Relaxed surfaces of CsRb3Cd4Cl12 (Im-3)

Miller indices refer to the conventional cell with roughly a = 10.3 Å. A slab's termination, or an adsorbate's site, needn't be the most stable one. Unless it was free, the lattice is the bulk crystal's, which may come from another functional.

A (110) slab (8 Cd, 24 Cl, 2 Cs and 6 Rb atoms), relaxed in r2SCAN+rVV10 with the first 16 atoms held:
40
Lattice="8.9568 0 0 -2.9856 8.4445 0 0 0 30.6829" pbc="T T F"
Cl 8.693 0.187 13.507
Cd 1.493 2.111 13.52
Rb 5.971 2.111 13.52
Cl 3.25 4.036 13.532
Rb 0 6.333 13.52
Cd 4.478 6.333 13.52
Cl 2.996 0.779 15.18
Cl 6.235 5.36 15.18
Cl 0.264 3.271 15.503
Cl 2.975 7.105 15.503
Cl 5.961 2.119 16.853
Cs 0 0 17.176
Cd 4.478 0 17.176
Cd -1.493 4.222 17.176
Rb 2.986 4.222 17.176
Cl 0.01 6.326 17.5
Cl -0.12 3.063 8.301
Cl 3.043 7.537 8.301
Cl -0.328 6.565 9.609
Cs 2.694 4.428 9.842
Cd -1.483 4.241 9.935
Cd 1.479 8.429 9.935
Rb 8.592 0.258 9.973
Cl 5.637 2.347 10.13
Cl 2.585 1.119 11.343
Cl 5.778 5.634 11.343
Cl -0.178 3.462 12.037
Cl 2.647 7.459 12.037
Cl 2.869 1.376 18.676
Cl 5.63 5.281 18.676
Cl -0.378 3.232 19.363
Cl 2.798 7.724 19.363
Rb 5.629 2.353 20.713
Cd 1.525 2.119 20.767
Cl 2.522 4.55 20.819
Cd 4.482 6.3 20.767
Cl 8.792 0.117 20.871
Rb -0.309 6.552 20.859
Cl 3.076 1.087 22.343
Cl 5.972 5.182 22.343

A (100) slab (8 Cd, 24 Cl, 2 Cs and 6 Rb atoms), relaxed in r2SCAN+rVV10:
40
Lattice="10.3424 0 0 0 10.3424 0 0 0 26.7224" pbc="T T F"
Cl 0.528 1.778 7.742
Cl 9.815 8.564 7.742
Cd 2.694 2.231 8.406
Cl 5.027 2.294 8.357
Cl 5.315 8.048 8.357
Cd 7.648 8.112 8.406
Rb 0 0 10.679
Cl 8.06 2.783 10.682
Cl 2.282 7.559 10.682
Cs 5.171 5.171 10.801
Rb 5.171 0 10.855
Cl 2.31 2.869 10.869
Cl 8.032 7.474 10.869
Rb 0 5.171 11.276
Cl 5.184 2.413 13.049
Cl 5.158 7.93 13.049
Cl 2.41 0.019 13.054
Cl 7.933 10.323 13.054
Cd 7.795 2.596 13.162
Cd 2.547 7.747 13.162
Cd 2.624 2.576 13.561
Cd 7.718 7.767 13.561
Cl 0.013 2.758 13.673
Cl 2.762 5.191 13.669
Cl 7.581 5.152 13.669
Cl 10.329 7.584 13.673
Rb 5.171 0 15.447
Cs 0 0 15.921
Cl 7.481 2.302 15.853
Rb 0 5.171 15.867
Cl 2.861 8.04 15.853
Cl 2.889 2.388 16.04
Rb 5.171 5.171 16.043
Cl 7.453 7.954 16.04
Cd 7.865 2.941 18.317
Cd 2.477 7.402 18.317
Cl 10.198 2.877 18.365
Cl 0.144 7.466 18.365
Cl 5.699 3.393 18.98
Cl 4.644 6.949 18.98

A (301) slab (16 Cd, 48 Cl, 4 Cs and 12 Rb atoms), relaxed in r2SCAN+rVV10 with the first 30 atoms held:
80
Lattice="10.3424 0 0 5.1712 16.3527 0 0 0 29.4622" pbc="T T F"
Cl 2.805 2.378 12.504
Cl 7.537 2.378 12.504
Cl 5.171 5.201 12.963
Cd 2.586 4.906 13.096
Cd 7.757 4.906 13.096
Cs 5.171 13.082 13.096
Rb 10.342 13.082 13.096
Cl 10.342 4.611 13.229
Cl 2.366 7.434 13.688
Cl 7.976 7.434 13.688
Cl 7.995 15.327 13.844
Cl 12.69 15.327 13.844
Cl 5.171 9.656 14.448
Rb 5.171 1.635 14.731
Rb 10.342 1.635 14.731
Cd 7.757 9.812 14.731
Cd 12.928 9.812 14.731
Cl 10.342 9.968 15.015
Cl 2.823 4.297 15.618
Cl 7.519 4.297 15.618
Cl 7.537 12.189 15.774
Cl 13.148 12.189 15.774
Cl 5.171 15.012 16.233
Rb 5.171 6.541 16.366
Cs 10.342 6.541 16.366
Cd 7.757 14.717 16.366
Cd 12.928 14.717 16.366
Cl 10.342 14.422 16.5
Cl 2.805 0.893 16.958
Cl 7.537 0.893 16.958
Cl 5.238 6.594 8.301
Rb 10.322 15.468 8.292
Cl 9.104 9.176 8.699
Cd 7.134 7.82 8.989
Cl 12.752 9.318 9.036
Cl 2.644 1.055 9.105
Cl 7.703 1.057 9.099
Cl 10.318 12.426 9.36
Cl 5.889 10.217 9.475
Cd 8.037 11.424 9.879
Cd 12.693 11.544 9.853
Cs 5.139 3.434 9.978
Cl 13.533 13.827 10.15
Rb 10.407 3.033 10.251
Cl 7.28 13.838 10.316
Cl 8.047 5.827 10.523
Cl 2.3 5.535 10.631
Rb 4.411 8.024 11.348
Cl 10.367 15.974 11.384
Cd 7.733 16.275 11.36
Cd 12.961 16.289 11.353
Rb 10.467 8.013 11.459
Cl 10.331 0.111 11.829
Cl 8.262 10.723 12.308
Cl 12.698 10.863 12.349
Cl 7.507 8.789 17.119
Cl 3.072 8.899 17.152
Cl 10.328 3.21 17.671
Rb 5.302 11.628 17.988
Cd 2.624 3.342 18.103
Cd 7.728 3.318 18.106
Rb 9.598 11.593 18.131
Cl 5.191 3.642 18.266
Cl 7.496 14.082 18.828
Cl 13.243 13.808 18.931
Rb 0.044 0.132 19.129
Cl 2.013 5.824 19.096
Cl 8.364 5.873 19.209
Cd 7.334 8.103 19.611
Cd 2.915 8.234 19.601
Cs 10.304 16.349 19.552
Cl 5.085 7.068 20.025
Cl 11.115 9.422 20.051
Cl 2.364 2.177 20.337
Cl 8.018 2.18 20.344
Cl 7.603 10.303 20.452
Cd 12.347 11.828 20.489
Cl 3.992 10.483 20.761
Rb 10.385 4.216 21.062
Cl 10.448 13.067 21.147

A (111) slab (16 Cd, 48 Cl, 4 Cs and 12 Rb atoms), relaxed in r2SCAN+rVV10 with the first 40 atoms held:
80
Lattice="14.6263 0 0 7.3132 12.6668 0 0 0 29.8151" pbc="T T F"
Cd 0 0 12.668
Cd 7.313 0 12.668
Cd 3.657 6.333 12.668
Cd 10.97 6.333 12.668
Cl 12.953 5.173 13.897
Cl 18.296 8.631 13.897
Cl 12.63 11.529 13.897
Rb 3.657 2.111 14.161
Cl 6.99 2.104 14.172
Rb 10.97 2.111 14.161
Cl 14.95 2.119 14.151
Cl 9.31 5.001 14.172
Cl 5.64 5.562 14.172
Rb 7.313 8.445 14.161
Cs 14.626 8.445 14.161
Cl 8.986 11.327 14.151
Cl 19.943 11.888 14.151
Cl 16.623 5.36 14.425
Cl 10.957 8.258 14.425
Cl 16.299 11.716 14.425
Cd 7.313 4.222 15.654
Cd 14.626 4.222 15.654
Cd 10.97 10.556 15.654
Cd 18.283 10.556 15.654
Cl 3.669 0.187 16.883
Cl 12.63 3.084 16.883
Cl 5.64 9.396 16.883
Cs 0 0 17.147
Rb 7.313 0 17.147
Cl 8.986 2.883 17.136
Cl 5.317 3.443 17.136
Rb 3.657 6.333 17.147
Cl 7.637 6.341 17.136
Rb 10.97 6.333 17.147
Cl 14.303 6.326 17.157
Cl 16.623 9.224 17.157
Cl 12.953 9.784 17.157
Cl 16.299 3.271 17.411
Cl 9.31 9.582 17.411
Cl 18.27 12.48 17.411
Cl 11.306 0.847 7.932
Cl 2.393 2.452 7.932
Cl 8.24 9.368 7.932
Cs 0 0 8.186
Cd 3.593 1.989 9.931
Cd 11.107 2.117 9.931
Cd 7.239 8.56 9.931
Cl 5.794 1.146 10.608
Cl 10.737 4.444 10.608
Cl 5.409 7.076 10.608
Cl 2.113 0.269 11.113
Cl 13.337 1.695 11.113
Cl 6.49 10.702 11.113
Rb 14.727 4.735 11.211
Cl 16.529 7.321 11.213
Cl 12.702 7.358 11.213
Rb 11.363 10.212 11.211
Rb 17.788 10.387 11.211
Cl 14.648 10.654 11.213
Cs 7.313 4.222 11.312
Cl 9.423 1.084 11.497
Cl 3.54 3.964 11.497
Cl 8.976 7.619 11.497
Cd 3.618 2.136 18.58
Cd 10.967 2.065 18.58
Cd 7.354 8.465 18.58
Cd 14.626 8.445 18.93
Rb 14.197 4.716 19.981
Cl 16.461 7.051 19.991
Cl 12.502 7.552 19.991
Rb 18.07 9.938 19.981
Rb 11.611 10.68 19.981
Cl 14.916 10.73 19.991
Cl 5.068 1.175 20.21
Cl 11.075 3.801 20.21
Cl 5.797 7.69 20.21
Cl 12.274 0.306 20.579
Cl 1.442 1.884 20.579
Cl 8.224 10.476 20.579
Cd 0 0 20.885

A (321) slab (16 Cd, 48 Cl, 4 Cs and 12 Rb atoms), relaxed in r2SCAN+rVV10 with the first 31 atoms held:
80
Lattice="8.9568 0 0 -2.9856 22.3421 0 0 0 29.2112" pbc="T T F"
Cl 2.721 3.84 12.729
Rb 0 9.575 12.841
Cd 4.478 9.575 12.841
Cd -1.493 20.746 12.841
Cs 2.986 20.746 12.841
Cl 6.235 15.31 12.954
Cl 0.01 12.85 13.464
Cl 3.25 7.408 13.606
Cl 5.707 1.972 13.718
Cl 5.982 18.85 13.84
Cl 0.01 0.217 13.984
Cd 1.493 5.586 14.223
Rb 5.971 5.586 14.223
Rb 0 16.757 14.223
Cd 4.478 16.757 14.223
Cl 2.975 10.954 14.463
Cl 2.975 14.663 14.606
Cl 6.235 9.199 14.729
Cl -0.264 3.763 14.841
Cl -0.01 20.663 14.983
Cl 2.721 18.203 15.493
Rb 2.986 1.596 15.606
Cd 7.464 1.596 15.606
Cd 1.493 12.767 15.606
Cs 5.971 12.767 15.606
Cl 0.264 7.331 15.718
Cl 2.996 4.87 16.228
Cl 3.25 21.771 16.37
Cl 5.707 16.335 16.482
Cl 0.01 10.871 16.605
Cl 0.01 14.58 16.748
Cl 0.501 17.782 8.162
Cl -0.118 5.954 8.477
Cl 6.068 14.221 9.509
Cl 6.027 1.186 9.982
Rb 6.566 17.599 10.046
Cs 2.829 6.72 10.145
Cd 7.321 6.317 10.255
Cd 1.473 17.368 10.264
Cl 5.963 20.773 10.817
Cl 0.6 15.044 10.95
Cl 5.554 4.716 10.956
Cl 6.063 8.331 10.986
Cl 2.75 10.043 11.044
Rb -0.046 1.817 11.228
Cd -1.511 13.651 11.436
Cd 4.515 2.304 11.504
Rb 3.404 13.407 11.465
Cl 3.553 17.187 11.583
Cl 2.902 0.367 11.765
Cl 0.169 18.87 11.847
Cl 6.037 11.602 12.205
Cl -0.04 6.362 12.269
Rb 3.33 8.434 16.863
Cd 7.447 8.781 16.908
Rb 6.04 20.196 17.048
Cd 1.44 20.023 17.184
Cl 0.288 1.338 17.395
Cl 5.989 3.094 17.433
Cl -0.379 18.153 17.402
Cl 6.242 6.695 17.57
Cl 2.973 12.874 17.723
Rb 2.642 16.288 18.171
Cd -1.451 16.032 18.318
Cl 5.917 10.242 18.45
Cl 0.263 21.953 18.385
Cd 4.277 4.608 18.486
Cs 0.158 4.688 18.497
Cl 3.081 19.343 18.928
Cl 6.09 13.919 19.357
Cl 3.126 6.506 19.469
Cd 4.516 12.032 19.583
Rb 6.29 0.328 19.689
Rb 0.195 12.534 19.651
Cd 1.303 0.878 19.804
Cl 3.162 2.745 19.822
Cl 0.046 15.718 20.218
Cl -2.771 21.071 20.211
Cl 8.581 2.383 20.876
Cl 2.892 11.353 21.161

A (310) slab (16 Cd, 48 Cl, 4 Cs and 12 Rb atoms), relaxed in r2SCAN+rVV10 with the first 29 atoms held:
80
Lattice="10.3424 0 0 -5.1712 16.3527 0 0 0 29.4622" pbc="T T F"
Cl -2.348 12.334 12.679
Cl 2.348 12.334 12.679
Cl 2.366 3.863 12.812
Cl 7.976 3.863 12.812
Cl 0 15.001 13.549
Cs 0 6.541 13.705
Rb 5.171 6.541 13.705
Cd -2.586 14.717 13.705
Cd 2.586 14.717 13.705
Cl 5.171 14.434 13.861
Cl -2.366 9.22 14.598
Cl 2.366 9.22 14.598
Cl 2.348 0.748 14.731
Cl 7.995 0.748 14.731
Cl 5.171 3.137 15.045
Cd 2.586 3.271 15.34
Cd 7.757 3.271 15.34
Rb 0 11.447 15.34
Rb 5.171 11.447 15.34
Cl 0 3.404 15.635
Cl 2.823 5.793 15.95
Cl 7.519 5.793 15.95
Cl -2.366 13.674 16.083
Cl 2.366 13.674 16.083
Cl 5.171 8.46 16.82
Rb 0 0 16.976
Cs 5.171 0 16.976
Cd -2.586 8.176 16.976
Cd 2.586 8.176 16.976
Cl 2.5 14.143 8.164
Cl -4.863 16.229 8.231
Cl 2.61 3.052 8.651
Cd 8.018 0.058 8.872
Cl 7.694 2.516 8.947
Cl -0.291 16.265 8.954
Cd 2.528 0.57 9.053
Rb -0.034 8.358 9.215
Rb 5.185 8.257 9.417
Cl -2.697 10.422 9.587
Cl 2.679 10.358 9.604
Cl -0.086 5.077 9.842
Cd 7.8 4.653 10.447
Cl 5.222 4.869 10.369
Cd 2.503 4.726 10.473
Cs 5.078 13.054 10.495
Rb 0.117 13.198 10.492
Cl 2.583 7.157 11.098
Cl 7.742 7.184 11.147
Cl -2.963 15.899 11.349
Cl 2.83 15.978 11.384
Cl 0 9.714 11.987
Rb 5.276 1.609 12.135
Cd -2.579 9.813 12.104
Cd 2.572 9.82 12.115
Cl 5.163 9.693 12.325
Rb -0.016 1.536 12.677
Cl 0.007 7.854 16.888
Cl -2.372 10.626 17.712
Cl 2.387 10.661 17.661
Cl 2.822 2.683 17.789
Cl 7.443 2.84 17.849
Cl 5.224 13.082 18.237
Cl -0.032 13.27 18.627
Rb 5.024 5.109 18.804
Rb 0.2 5.09 18.865
Cd 2.605 13.009 18.853
Cd -2.595 13.079 18.889
Cl 2.773 15.588 18.99
Cl 7.685 7.197 19.333
Cl 2.642 7.366 19.371
Cl -2.794 15.82 19.397
Cd 7.723 1.47 20.047
Rb 0.01 10.133 20.003
Cs 5.209 9.909 20.065
Cd 2.629 1.739 20.247
Cl -0.311 2.113 20.42
Cl 5.408 1.787 20.698
Cl 2.603 3.942 21.144
Cl 2.612 11.934 21.05
Cl -2.59 11.976 21.079

A (211) slab (12 Cd, 36 Cl, 3 Cs and 9 Rb atoms), relaxed in r2SCAN+rVV10 with the first 23 atoms held:
60
Lattice="8.9568 0 0 0 14.6263 0 0 0 29.8112" pbc="T T F"
Cl 3.25 8.986 12.412
Cl 2.975 12.63 12.584
Cl 6.235 10.957 13.177
Cd 1.493 0 13.363
Cs 5.971 0 13.363
Cd 1.493 7.313 13.363
Rb 5.971 7.313 13.363
Cl 5.707 3.669 13.55
Cl 0.01 1.996 14.143
Cl 8.693 5.64 14.314
Cl 0.264 9.31 14.501
Cl 0.01 12.953 14.703
Cl 2.975 0.323 15.482
Rb 2.986 3.657 15.475
Cd 7.464 3.657 15.475
Cl 2.996 6.99 15.467
Rb 2.986 10.97 15.475
Cd 7.464 10.97 15.475
Cl 5.961 8.986 16.246
Cl 5.707 12.63 16.448
Cl 6.235 1.673 16.635
Cl 5.961 5.317 16.806
Cl 0.264 3.644 17.399
Cl 8.783 0.302 7.493
Cl 8.779 6.505 7.666
Cs 2.816 7.585 9.156
Rb 2.521 14.119 9.185
Cd 7.286 0.097 9.325
Cd 7.31 7.396 9.303
Cl 2.639 10.939 9.425
Cl 5.972 9.44 9.519
Cl 5.543 13.088 9.904
Cl 6.105 2.253 9.952
Cl 5.692 5.708 10.312
Cd 4.48 10.958 11.214
Cl 8.869 7.69 11.285
Cl 8.876 14.24 11.252
Cd 4.43 3.624 11.407
Rb 8.603 3.866 11.522
Cl 2.824 1.677 11.614
Rb 0.231 10.972 11.738
Cl 2.554 5.292 11.821
Rb 8.924 0.123 17.804
Cd 4.515 0.042 17.894
Cs 8.919 7.18 17.874
Cd 4.594 7.294 17.956
Cl 2.82 9.229 18.138
Cl 8.45 11 18.053
Cl 2.642 12.916 18.219
Cl 3.366 2.188 18.608
Cl 3.027 5.565 18.932
Cd 1.516 10.978 19.481
Cl 6.128 7.929 19.745
Cl 6.149 14.296 19.693
Rb 6.437 3.25 19.798
Cd 1.423 3.645 19.803
Rb 5.351 11.08 19.781
Cl 0.324 1.602 20.596
Cl 8.82 5.314 20.708
Cl 2.442 10.974 21.627
